Relaxed crystal structures

Zr5InBi3 (P63/mcm), relaxed in r2SCAN:
{"group": "P6_3/mcm", "cell": {"a": 8.961, "c": 5.986}, "sites": [["Zr", "4d", "1/3", "2/3", 0], ["Zr", "6g", 0.2791, 0, 0.25], ["In", "2b", 0, 0, 0], ["Bi", "6g", 0.6156, 0, 0.25]]}

Zr30In5CBi18 (P-31m), relaxed in r2SCAN:
{"group": "P-31m", "cell": {"a": 8.879, "c": 18.093}, "sites": [["C", "1a", 0, 0, 0], ["In", "2e", 0, 0, 0.1751], ["In", "2e", 0, 0, 0.3336], ["In", "1b", 0, 0, 0.5], ["Zr", "2c", "1/3", "2/3", 0], ["Zr", "4h", "1/3", "2/3", 0.1694], ["Zr", "4h", "1/3", "2/3", 0.3335], ["Zr", "2d", "1/3", "2/3", 0.5], ["Zr", "6k", 0.2335, 0, 0.0671], ["Zr", "6k", 0.7141, 0, 0.2509], ["Zr", "6k", 0.278, 0, 0.4165], ["Bi", "6k", 0.5972, 0, 0.0865], ["Bi", "6k", 0.3775, 0, 0.2494], ["Bi", "6k", 0.6143, 0, 0.4166]]}

Zr30In5CBi18 (P-31m), relaxed in PBEsol:
{"group": "P-31m", "cell": {"a": 8.783, "c": 17.92}, "sites": [["C", "1a", 0, 0, 0], ["In", "2e", 0, 0, 0.175], ["In", "2e", 0, 0, 0.3336], ["In", "1b", 0, 0, 0.5], ["Zr", "2c", "1/3", "2/3", 0], ["Zr", "4h", "1/3", "2/3", 0.1693], ["Zr", "4h", "1/3", "2/3", 0.3335], ["Zr", "2d", "1/3", "2/3", 0.5], ["Zr", "6k", 0.2342, 0, 0.0674], ["Zr", "6k", 0.7134, 0, 0.251], ["Zr", "6k", 0.279, 0, 0.4164], ["Bi", "6k", 0.5972, 0, 0.0865], ["Bi", "6k", 0.3768, 0, 0.2488], ["Bi", "6k", 0.6152, 0, 0.4167]]}

Zr30In5Bi18O (P-31m), relaxed in r2SCAN:
{"group": "P-31m", "cell": {"a": 8.876, "c": 18.082}, "sites": [["O", "1a", 0, 0, 0], ["In", "2e", 0, 0, 0.1741], ["In", "2e", 0, 0, 0.3333], ["In", "1b", 0, 0, 0.5], ["Zr", "2c", "1/3", "2/3", 0], ["Zr", "4h", "1/3", "2/3", 0.1691], ["Zr", "4h", "1/3", "2/3", 0.3334], ["Zr", "2d", "1/3", "2/3", 0.5], ["Zr", "6k", 0.2381, 0, 0.0666], ["Zr", "6k", 0.7148, 0, 0.2516], ["Zr", "6k", 0.2777, 0, 0.416], ["Bi", "6k", 0.5986, 0, 0.0867], ["Bi", "6k", 0.3782, 0, 0.2493], ["Bi", "6k", 0.614, 0, 0.4167]]}

Zr5Bi3O (P63/mcm), relaxed in r2SCAN:
{"group": "P6_3/mcm", "cell": {"a": 8.577, "c": 5.89}, "sites": [["Zr", "4d", "1/3", "2/3", 0], ["Zr", "6g", 0.2214, 0, 0.25], ["O", "2b", 0, 0, 0], ["Bi", "6g", 0.5998, 0, 0.25]]}

Zr30In5CBi18 (R-3m), relaxed in r2SCAN:
{"group": "R-3m", "cell": {"a": 15.393, "c": 18.068}, "sites": [["C", "3a", 0, 0, 0], ["In", "6c", 0, 0, 0.1757], ["In", "6c", 0, 0, 0.337], ["In", "3b", 0, 0, 0.5], ["Zr", "18f", 0.3337, 0, 0], ["Zr", "18g", 0.3332, 0, 0.5], ["Zr", "18h", 0.0785, -0.0785, 0.0674], ["Zr", "18h", -0.0941, 0.0941, 0.2536], ["Zr", "18h", 0.0937, -0.0937, 0.4182], ["Bi", "18h", 0.1997, -0.1997, 0.0833], ["Bi", "18h", -0.2049, 0.2049, 0.2458], ["Bi", "18h", 0.2065, -0.2065, 0.417]]}

Zr30In4BCBi18 (P31m), relaxed in r2SCAN:
{"group": "P31m", "cell": {"a": 8.835, "c": 18.038}, "sites": [["C", "1a", 0, 0, 0.0055], ["B", "1a", 0, 0, 0.1725], ["In", "1a", 0, 0, 0.3367], ["In", "1a", 0, 0, 0.4987], ["In", "1a", 0, 0, 0.6669], ["In", "1a", 0, 0, 0.8249], ["Zr", "2b", "1/3", "2/3", 0.9996], ["Zr", "2b", "1/3", "2/3", 0.1685], ["Zr", "2b", "1/3", "2/3", 0.3344], ["Zr", "2b", "1/3", "2/3", 0.499], ["Zr", "2b", "1/3", "2/3", 0.6669], ["Zr", "2b", "1/3", "2/3", 0.8317], ["Zr", "3c", 0.2146, 0, 0.0853], ["Zr", "3c", 0.7512, 0, 0.2374], ["Zr", "3c", 0.2841, 0, 0.4158], ["Zr", "3c", 0.7232, 0, 0.5831], ["Zr", "3c", 0.287, 0, 0.7492], ["Zr", "3c", 0.7726, 0, 0.9375], ["Bi", "3c", 0.5913, 0, 0.0846], ["Bi", "3c", 0.3945, 0, 0.2513], ["Bi", "3c", 0.6216, 0, 0.4142], ["Bi", "3c", 0.3872, 0, 0.5828], ["Bi", "3c", 0.6238, 0, 0.7518], ["Bi", "3c", 0.3998, 0, 0.9154]]}

Zr30In4BCBi18 (Pmc21), relaxed in r2SCAN:
{"group": "Pmc2_1", "cell": {"a": 15.349, "b": 8.822, "c": 17.988}, "sites": [["C", "2a", 0, -0.002, 0.0061], ["B", "2a", 0, -0.0047, 0.1764], ["In", "2a", 0, -0.0009, 0.3227], ["In", "2b", 0.5, 0.5024, -0.0006], ["In", "2b", 0.5, 0.5031, 0.1671], ["In", "2b", 0.5, 0.5009, 0.3334], ["Zr", "2a", 0, 0.7686, 0.9364], ["Zr", "4c", 0.113, 0.119, 0.934], ["Zr", "2a", 0, 0.2103, 0.0864], ["Zr", "4c", 0.1061, 0.8852, 0.0861], ["Zr", "2a", 0, 0.7308, 0.238], ["Zr", "4c", 0.1315, 0.1309, 0.2378], ["Zr", "2b", 0.5, 0.2219, 0.9167], ["Zr", "4c", 0.3573, 0.6369, 0.9171], ["Zr", "2b", 0.5, 0.7792, 0.0836], ["Zr", "4c", 0.359, 0.3683, 0.0828], ["Zr", "2b", 0.5, 0.2223, 0.2499], ["Zr", "4c", 0.358, 0.6414, 0.2502], ["Zr", "4c", 0.3348, 0.0001, -0.0006], ["Zr", "4c", 0.3349, 0.0007, 0.1673], ["Zr", "4c", 0.3346, 0.001, 0.3328], ["Zr", "4c", 0.1652, 0.5031, -0.0015], ["Zr", "4c", 0.1662, 0.5012, 0.1679], ["Zr", "4c", 0.166, 0.4987, 0.3323], ["Bi", "2a", 0, 0.5834, 0.0841], ["Bi", "4c", 0.1955, 0.1947, 0.0833], ["Bi", "4c", 0.2963, 0.7042, 0.0835], ["Bi", "2b", 0.5, 0.1208, 0.0831], ["Bi", "2a", 0, 0.3993, 0.9123], ["Bi", "4c", 0.1908, 0.8101, 0.912], ["Bi", "4c", 0.2994, 0.3007, 0.9166], ["Bi", "2b", 0.5, 0.8809, 0.9166], ["Bi", "2a", 0, 0.3821, 0.2526], ["Bi", "4c", 0.1891, 0.8092, 0.2536], ["Bi", "4c", 0.305, 0.3066, 0.2494], ["Bi", "2b", 0.5, 0.8827, 0.2503]]}

Zr30In5BBi18 (P-31m), relaxed in r2SCAN:
{"group": "P-31m", "cell": {"a": 8.894, "c": 18.012}, "sites": [["B", "1a", 0, 0, 0], ["In", "2e", 0, 0, 0.1706], ["In", "2e", 0, 0, 0.3329], ["In", "1b", 0, 0, 0.5], ["Zr", "2c", "1/3", "2/3", 0], ["Zr", "4h", "1/3", "2/3", 0.1684], ["Zr", "4h", "1/3", "2/3", 0.333], ["Zr", "2d", "1/3", "2/3", 0.5], ["Zr", "6k", 0.2455, 0, 0.0701], ["Zr", "6k", 0.716, 0, 0.2502], ["Zr", "6k", 0.2783, 0, 0.4161], ["Bi", "6k", 0.6011, 0, 0.0858], ["Bi", "6k", 0.3785, 0, 0.2485], ["Bi", "6k", 0.6147, 0, 0.4164]]}

Zr30BeIn4CBi18 (P31m), relaxed in r2SCAN:
{"group": "P31m", "cell": {"a": 8.854, "c": 17.98}, "sites": [["C", "1a", 0, 0, 0.0069], ["Be", "1a", 0, 0, 0.1803], ["In", "1a", 0, 0, 0.3298], ["In", "1a", 0, 0, 0.4987], ["In", "1a", 0, 0, 0.6664], ["In", "1a", 0, 0, 0.8254], ["Zr", "2b", "1/3", "2/3", 1.0005], ["Zr", "2b", "1/3", "2/3", 0.1688], ["Zr", "2b", "1/3", "2/3", 0.333], ["Zr", "2b", "1/3", "2/3", 0.499], ["Zr", "2b", "1/3", "2/3", 0.6668], ["Zr", "2b", "1/3", "2/3", 0.8321], ["Zr", "3c", 0.2192, 0, 0.0816], ["Zr", "3c", 0.7289, 0, 0.2433], ["Zr", "3c", 0.2792, 0, 0.4156], ["Zr", "3c", 0.722, 0, 0.5829], ["Zr", "3c", 0.2863, 0, 0.7498], ["Zr", "3c", 0.7707, 0, 0.9364], ["Bi", "3c", 0.5942, 0, 0.0859], ["Bi", "3c", 0.3832, 0, 0.2496], ["Bi", "3c", 0.6172, 0, 0.4142], ["Bi", "3c", 0.3859, 0, 0.5828], ["Bi", "3c", 0.6229, 0, 0.7518], ["Bi", "3c", 0.4003, 0, 0.9161]]}

ScZr29In5CBi18 (P312), relaxed in r2SCAN:
{"group": "P312", "cell": {"a": 8.881, "c": 18.093}, "sites": [["C", "1a", 0, 0, 0], ["In", "2g", 0, 0, 0.1756], ["In", "2g", 0, 0, 0.3339], ["In", "1b", 0, 0, 0.5], ["Sc", "1c", "1/3", "2/3", 0], ["Zr", "1e", "2/3", "1/3", 0], ["Zr", "2h", "1/3", "2/3", 0.1706], ["Zr", "2i", "2/3", "1/3", 0.1691], ["Zr", "2h", "1/3", "2/3", 0.3334], ["Zr", "2i", "2/3", "1/3", 0.3333], ["Zr", "1d", "1/3", "2/3", 0.5], ["Zr", "1f", "2/3", "1/3", 0.5], ["Zr", "6l", 0.2334, 0.0017, 0.0676], ["Zr", "6l", 0.7142, 0.0002, 0.251], ["Zr", "6l", 0.2782, -0.0001, 0.4166], ["Bi", "6l", 0.5958, -0.0022, 0.0862], ["Bi", "6l", 0.3776, 0.0002, 0.2492], ["Bi", "6l", 0.6144, 0, 0.4165]]}

Zr30CoIn4CBi18 (P31m), relaxed in r2SCAN:
{"group": "P31m", "cell": {"a": 8.854, "c": 18.03}, "sites": [["C", "1a", 0, 0, 0.0038], ["Co", "1a", 0, 0, 0.1779], ["In", "1a", 0, 0, 0.3322], ["In", "1a", 0, 0, 0.4986], ["In", "1a", 0, 0, 0.6664], ["In", "1a", 0, 0, 0.8247], ["Zr", "2b", "1/3", "2/3", 0.999], ["Zr", "2b", "1/3", "2/3", 0.1687], ["Zr", "2b", "1/3", "2/3", 0.3343], ["Zr", "2b", "1/3", "2/3", 0.4998], ["Zr", "2b", "1/3", "2/3", 0.6671], ["Zr", "2b", "1/3", "2/3", 0.8314], ["Zr", "3c", 0.2148, 0, 0.0838], ["Zr", "3c", 0.7351, 0, 0.2417], ["Zr", "3c", 0.2812, 0, 0.416], ["Zr", "3c", 0.7226, 0, 0.5828], ["Zr", "3c", 0.2867, 0, 0.7494], ["Zr", "3c", 0.7696, 0, 0.9351], ["Bi", "3c", 0.5946, 0, 0.0856], ["Bi", "3c", 0.386, 0, 0.2503], ["Bi", "3c", 0.6185, 0, 0.4145], ["Bi", "3c", 0.3867, 0, 0.5832], ["Bi", "3c", 0.6232, 0, 0.7518], ["Bi", "3c", 0.3997, 0, 0.9157]]}

Zr30NiIn4CBi18 (P31m), relaxed in r2SCAN:
{"group": "P31m", "cell": {"a": 8.854, "c": 18.01}, "sites": [["C", "1a", 0, 0, 0.0043], ["Ni", "1a", 0, 0, 0.1797], ["In", "1a", 0, 0, 0.3314], ["In", "1a", 0, 0, 0.4986], ["In", "1a", 0, 0, 0.6662], ["In", "1a", 0, 0, 0.825], ["Zr", "2b", "1/3", "2/3", 0.9998], ["Zr", "2b", "1/3", "2/3", 0.1688], ["Zr", "2b", "1/3", "2/3", 0.3335], ["Zr", "2b", "1/3", "2/3", 0.4996], ["Zr", "2b", "1/3", "2/3", 0.667], ["Zr", "2b", "1/3", "2/3", 0.8316], ["Zr", "3c", 0.217, 0, 0.0808], ["Zr", "3c", 0.7305, 0, 0.2434], ["Zr", "3c", 0.28, 0, 0.4159], ["Zr", "3c", 0.7221, 0, 0.5827], ["Zr", "3c", 0.2863, 0, 0.7495], ["Zr", "3c", 0.769, 0, 0.9347], ["Bi", "3c", 0.5959, 0, 0.086], ["Bi", "3c", 0.3828, 0, 0.2495], ["Bi", "3c", 0.6174, 0, 0.4141], ["Bi", "3c", 0.3861, 0, 0.5831], ["Bi", "3c", 0.6229, 0, 0.7517], ["Bi", "3c", 0.4003, 0, 0.9159]]}

Zr30BeIn4Bi18N (P31m), relaxed in PBEsol:
{"group": "P31m", "cell": {"a": 8.757, "c": 17.821}, "sites": [["N", "1a", 0, 0, 0.0071], ["Be", "1a", 0, 0, 0.1813], ["In", "1a", 0, 0, 0.3298], ["In", "1a", 0, 0, 0.4986], ["In", "1a", 0, 0, 0.6663], ["In", "1a", 0, 0, 0.825], ["Zr", "2b", "1/3", "2/3", 0.0007], ["Zr", "2b", "1/3", "2/3", 0.1689], ["Zr", "2b", "1/3", "2/3", 0.333], ["Zr", "2b", "1/3", "2/3", 0.4989], ["Zr", "2b", "1/3", "2/3", 0.6666], ["Zr", "2b", "1/3", "2/3", 0.8322], ["Zr", "3c", 0.2167, 0, 0.0811], ["Zr", "3c", 0.7278, 0, 0.2436], ["Zr", "3c", 0.2798, 0, 0.4153], ["Zr", "3c", 0.7213, 0, 0.5831], ["Zr", "3c", 0.2873, 0, 0.7491], ["Zr", "3c", 0.7738, 0, 0.9384], ["Bi", "3c", 0.5925, 0, 0.0861], ["Bi", "3c", 0.3827, 0, 0.2494], ["Bi", "3c", 0.6177, 0, 0.4142], ["Bi", "3c", 0.3853, 0, 0.5825], ["Bi", "3c", 0.6238, 0, 0.7523], ["Bi", "3c", 0.4009, 0, 0.9159]]}

Zr30In4BCBi18 (P31m), no spin, relaxed in r2SCAN:
{"group": "P31m", "cell": {"a": 8.836, "c": 36.068}, "sites": [["C", "1a", 0, 0, 0.0024], ["B", "1a", 0, 0, 0.0858], ["In", "1a", 0, 0, 0.1685], ["In", "1a", 0, 0, 0.246], ["C", "1a", 0, 0, 0.336], ["B", "1a", 0, 0, 0.4197], ["In", "1a", 0, 0, 0.5013], ["In", "1a", 0, 0, 0.5829], ["In", "1a", 0, 0, 0.6665], ["In", "1a", 0, 0, 0.7495], ["In", "1a", 0, 0, 0.8334], ["In", "1a", 0, 0, 0.9127], ["Zr", "2b", "1/3", "2/3", 1], ["Zr", "2b", "1/3", "2/3", 0.0842], ["Zr", "2b", "1/3", "2/3", 0.1673], ["Zr", "2b", "1/3", "2/3", 0.249], ["Zr", "2b", "1/3", "2/3", 0.3331], ["Zr", "2b", "1/3", "2/3", 0.4175], ["Zr", "2b", "1/3", "2/3", 0.5003], ["Zr", "2b", "1/3", "2/3", 0.5827], ["Zr", "2b", "1/3", "2/3", 0.6664], ["Zr", "2b", "1/3", "2/3", 0.7499], ["Zr", "2b", "1/3", "2/3", 0.8335], ["Zr", "2b", "1/3", "2/3", 0.916], ["Zr", "3c", 0.2148, 0, 0.0423], ["Zr", "3c", 0.7525, 0, 0.1187], ["Zr", "3c", 0.2901, 0, 0.208], ["Zr", "3c", 0.7724, 0, 0.302], ["Zr", "3c", 0.2146, 0, 0.376], ["Zr", "3c", 0.7502, 0, 0.452], ["Zr", "3c", 0.2832, 0, 0.5411], ["Zr", "3c", 0.7217, 0, 0.6246], ["Zr", "3c", 0.28, 0, 0.708], ["Zr", "3c", 0.7222, 0, 0.7917], ["Zr", "3c", 0.2864, 0, 0.8749], ["Zr", "3c", 0.7715, 0, 0.9685], ["Bi", "3c", 0.5917, 0, 0.0424], ["Bi", "3c", 0.3966, 0, 0.1259], ["Bi", "3c", 0.6275, 0, 0.2082], ["Bi", "3c", 0.4016, 0, 0.2907], ["Bi", "3c", 0.5913, 0, 0.3755], ["Bi", "3c", 0.394, 0, 0.4588], ["Bi", "3c", 0.6208, 0, 0.5403], ["Bi", "3c", 0.3852, 0, 0.6244], ["Bi", "3c", 0.6167, 0, 0.7081], ["Bi", "3c", 0.3859, 0, 0.7918], ["Bi", "3c", 0.6232, 0, 0.8761], ["Bi", "3c", 0.3998, 0, 0.9579]]}

Zr30BeIn4CBi18 (P31m), relaxed in LDA:
{"group": "P31m", "cell": {"a": 8.689, "c": 17.659}, "sites": [["C", "1a", 0, 0, 0.0056], ["Be", "1a", 0, 0, 0.1798], ["In", "1a", 0, 0, 0.3296], ["In", "1a", 0, 0, 0.4987], ["In", "1a", 0, 0, 0.6664], ["In", "1a", 0, 0, 0.8257], ["Zr", "2b", "1/3", "2/3", 0.0006], ["Zr", "2b", "1/3", "2/3", 0.1686], ["Zr", "2b", "1/3", "2/3", 0.3328], ["Zr", "2b", "1/3", "2/3", 0.499], ["Zr", "2b", "1/3", "2/3", 0.6669], ["Zr", "2b", "1/3", "2/3", 0.8324], ["Zr", "3c", 0.2203, 0, 0.0807], ["Zr", "3c", 0.7282, 0, 0.2436], ["Zr", "3c", 0.2798, 0, 0.4155], ["Zr", "3c", 0.7212, 0, 0.583], ["Zr", "3c", 0.2866, 0, 0.7497], ["Zr", "3c", 0.7683, 0, 0.9353], ["Bi", "3c", 0.5945, 0, 0.0858], ["Bi", "3c", 0.3825, 0, 0.2491], ["Bi", "3c", 0.6179, 0, 0.4141], ["Bi", "3c", 0.3849, 0, 0.5828], ["Bi", "3c", 0.6235, 0, 0.7524], ["Bi", "3c", 0.3998, 0, 0.9162]]}

Zr30BeIn4CBi18 (P-31m), relaxed in r2SCAN:
{"group": "P-31m", "cell": {"a": 8.839, "c": 18.059}, "sites": [["C", "1a", 0, 0, 0], ["In", "2e", 0, 0, 0.1762], ["In", "2e", 0, 0, 0.3353], ["Be", "1b", 0, 0, 0.5], ["Zr", "2c", "1/3", "2/3", 0], ["Zr", "4h", "1/3", "2/3", 0.1703], ["Zr", "4h", "1/3", "2/3", 0.3333], ["Zr", "2d", "1/3", "2/3", 0.5], ["Zr", "6k", 0.2334, 0, 0.0677], ["Zr", "6k", 0.7125, 0, 0.251], ["Zr", "6k", 0.2624, 0, 0.4246], ["Bi", "6k", 0.5961, 0, 0.087], ["Bi", "6k", 0.3747, 0, 0.2519], ["Bi", "6k", 0.6081, 0, 0.4156]]}
